Relaxed surfaces of SbAsLi4Cu2S8 (P1)

Miller indices refer to the conventional cell with roughly a = 7.8 Å, b = 6.6 Å, c = 6.3 Å, alpha = 90.0°, beta = 90.2°, gamma = 90.0°. A slab's termination, or an adsorbate's site, needn't be the most stable one. Unless it was free, the lattice is the bulk crystal's, which may come from another functional.

A (010) slab (2 As, 4 Cu, 8 Li, 16 S and 2 Sb atoms), relaxed in r2SCAN with the first 16 atoms held:
32
Lattice="6.2984 0 0 0.0254 7.8288 0 0 0 25.4503" pbc="T T F"
S 3.904 4.011 10.328
Li 0.061 3.894 10.405
Sb 6.299 7.826 10.557
S 3.933 7.759 10.695
Li 3.164 2.052 11.586
Cu 3.137 5.795 11.561
S 0.857 5.884 11.596
S 0.726 1.923 11.712
S 3.859 5.689 13.738
Li 6.307 5.843 13.846
Cu 6.268 2.014 13.882
S 3.996 2.108 13.889
S 0.962 3.844 14.772
As 3.168 3.911 14.846
S 0.681 0.072 14.908
Li 3.166 7.802 14.957
S 3.822 5.716 7.134
S 4.009 2.133 7.295
Li 6.199 5.847 7.333
Cu 6.132 2.07 7.864
S 0.984 3.911 8.126
As 3.219 3.952 8.226
S 0.735 0.066 8.298
Li 3.231 7.82 8.353
S 3.903 4.022 16.92
Li 0.092 3.909 17.039
Sb 6.279 0.033 17.192
S 3.886 0.004 17.292
Cu 2.873 5.908 17.532
Li 2.97 2.058 18
S 0.799 5.913 18.258
S 0.626 1.938 18.373

A (1-10) slab (3 As, 6 Cu, 12 Li, 24 S and 3 Sb atoms), relaxed in r2SCAN with the first 16 atoms held:
48
Lattice="6.2984 0 0 0.0501 10.2403 0 0 0 28.4758" pbc="T T F"
Li 3.166 2.389 12.185
S 0.706 2.496 12.211
Cu 6.293 4.643 12.678
S 4.021 4.71 12.744
Cu 3.163 9.029 13.339
S 0.883 9.075 13.423
S 3.908 0.849 13.942
Sb 6.275 0.99 13.88
S 0.987 5.469 14.538
As 3.193 5.472 14.637
S 3.884 7.546 14.936
Li 6.332 7.594 15.118
S 0.726 1.718 16.004
Li 3.164 1.898 15.991
Li 0.062 4.067 16.275
S 3.905 4.206 16.291
S 0.624 6.68 7.029
Li 2.986 6.887 7.458
S 4.059 9.013 7.727
Cu 6.183 8.501 8.09
S 0.804 3.062 8.242
S 3.887 5.094 8.776
Sb 6.286 5.201 8.759
Cu 2.893 3.128 8.947
S 1.001 9.767 9.48
As 3.219 9.7 9.623
S 3.921 1.514 10.007
Li 0.054 1.663 10.03
S 0.715 5.947 10.902
Li 3.164 6.091 10.905
Li 0.072 8.322 11.234
S 3.902 8.397 11.262
Li 3.184 8.376 17.205
S 0.72 8.495 17.278
Cu 6.257 0.416 17.747
S 3.982 0.459 17.789
S 0.864 4.84 18.446
Cu 3.152 4.753 18.377
Sb 6.292 6.98 18.942
S 3.923 6.839 18.968
S 0.962 1.231 19.613
As 3.192 1.259 19.692
S 3.801 3.323 20.022
Li 6.192 3.313 19.954
Li 3.014 8.147 20.747
Li 6.207 9.864 20.972
S 0.689 7.615 21.079
S 3.824 0.061 21.38

A (110) slab (3 As, 6 Cu, 12 Li, 24 S and 3 Sb atoms), relaxed in r2SCAN with the first 16 atoms held:
48
Lattice="6.2984 0 0 0.0007 10.2369 0 0 0 28.5587" pbc="T T F"
S 0.681 3.602 12.186
Li 3.141 3.558 12.287
S 3.833 1.157 12.717
Li 6.282 1.344 12.7
Li 3.139 7.225 13.416
S 0.701 7.208 13.596
Sb 6.249 4.992 13.953
S 3.883 5.029 14.103
S 0.936 0.413 14.697
As 3.143 0.511 14.711
S 3.971 8.753 15.141
Cu 6.243 8.677 15.196
Cu 3.087 4.086 16.031
S 0.807 4.176 16
S 3.854 1.927 16.238
Li 0.011 1.887 16.372
S 0.647 9.669 7.068
S 3.824 7.082 7.713
Li 2.935 9.309 7.722
Li 6.2 7.534 7.857
S 0.636 3.017 8.417
Li 3.019 3.021 8.63
Sb 6.282 0.803 8.841
S 3.9 0.836 9.025
S 0.965 6.405 9.673
As 3.176 6.516 9.694
Cu 0.011 4.389 10.135
S 4.021 4.538 10.171
S 0.814 10.201 10.901
Cu 3.095 10.115 10.955
S 3.863 7.956 11.211
Li 0.031 7.904 11.339
S 0.629 7.84 17.251
Li 3.09 7.837 17.308
S 3.772 5.431 17.761
Li 6.236 5.576 17.772
Li 3.13 1.281 18.466
S 0.725 1.189 18.594
Sb 6.199 9.236 19.025
S 3.823 9.327 19.131
Cu 6.019 2.844 19.627
S 0.87 4.692 19.849
As 3.113 4.747 19.762
S 3.898 2.766 20.2
Cu 2.817 7.978 20.548
S 0.748 8.528 21.107
Li 6.146 6.328 21.232
S 3.734 6.111 21.35

A (2-30) slab (6 As, 12 Cu, 24 Li, 48 S and 6 Sb atoms), relaxed in r2SCAN with the first 55 atoms held:
96
Lattice="6.2984 0 0 0.1255 26.944 0 0 0 27.7439" pbc="T T F"
S 0.726 0.546 11.018
Li 3.164 0.721 10.971
Li 3.191 7.317 10.974
S 0.731 7.427 10.981
Cu 6.318 9.623 11.037
Sb 6.349 16.319 10.985
Li 0.109 23.038 10.964
S 4.046 9.701 11.089
S 3.983 16.192 11.072
S 1.012 10.782 12.71
S 3.909 12.897 12.712
Cu 3.137 3.996 12.783
As 3.218 10.804 12.807
Li 0.136 19.79 12.761
S 3.98 19.93 12.751
S 0.857 4.057 12.856
Sb 6.299 6.26 12.902
Li 6.357 12.979 12.881
S 0.801 17.431 12.935
Li 3.239 17.606 12.888
Li 3.266 24.201 12.892
S 0.806 24.311 12.898
S 3.933 6.133 12.989
Cu 6.394 26.508 12.955
S 4.122 26.586 13.007
S 0.962 0.723 14.627
S 3.859 2.838 14.629
As 3.168 0.745 14.724
Li 0.086 9.73 14.678
S 3.93 9.871 14.668
Cu 3.213 20.881 14.7
Li 6.307 2.919 14.799
Li 3.189 7.546 14.805
Li 3.216 14.142 14.809
S 0.756 14.252 14.815
S 0.933 20.942 14.774
Sb 6.375 23.144 14.819
S 0.751 7.372 14.852
Cu 6.343 16.448 14.872
S 4.071 16.526 14.924
S 4.008 23.018 14.906
S 1.037 17.608 16.544
S 3.934 19.723 16.547
Cu 3.163 10.822 16.617
As 3.243 17.629 16.641
Li 0.162 26.615 16.595
S 4.005 26.755 16.586
Li 3.166 4.083 16.726
S 0.706 4.193 16.732
S 0.883 10.882 16.691
Sb 6.325 13.085 16.736
Li 6.382 19.804 16.716
Li 3.265 24.431 16.723
Cu 6.293 6.389 16.789
S 0.826 24.257 16.769
S 0.617 0.521 7.072
S 4.056 2.986 7.284
Li 2.971 0.863 7.469
Cu 6.171 2.514 7.743
S 0.997 4.043 8.833
S 3.832 6.145 8.914
As 3.23 4.076 8.995
S 0.699 17.4 8.989
S 0.889 24.146 8.96
Li 6.208 6.108 9.146
S 3.997 26.273 9.084
Sb 6.399 26.351 9.053
S 4.101 19.821 9.163
Li 3.067 17.667 9.395
Cu 6.22 19.391 9.628
Cu 2.99 24.374 9.579
Li 0.064 2.929 10.818
S 3.896 3.047 10.839
S 0.796 14.099 10.849
S 1.052 20.88 10.766
As 3.27 20.865 10.895
S 4.006 22.955 10.895
Cu 2.894 14.309 11.413
S 4.014 6.474 16.842
S 3.953 12.964 16.805
Cu 2.86 1.167 18.043
Li 6.212 16.29 18.185
Li 3.047 14.546 18.338
S 0.992 7.574 18.459
S 3.823 9.713 18.495
Li 6.211 9.68 18.469
S 3.882 16.786 18.53
S 0.783 0.77 18.649
As 3.22 7.624 18.557
Sb 6.293 2.989 18.672
S 0.715 14.115 18.716
S 3.901 2.953 18.782
Li 6.165 6.237 20.071
Li 2.98 4.563 20.269
S 3.852 6.788 20.447
S 0.664 4.074 20.628
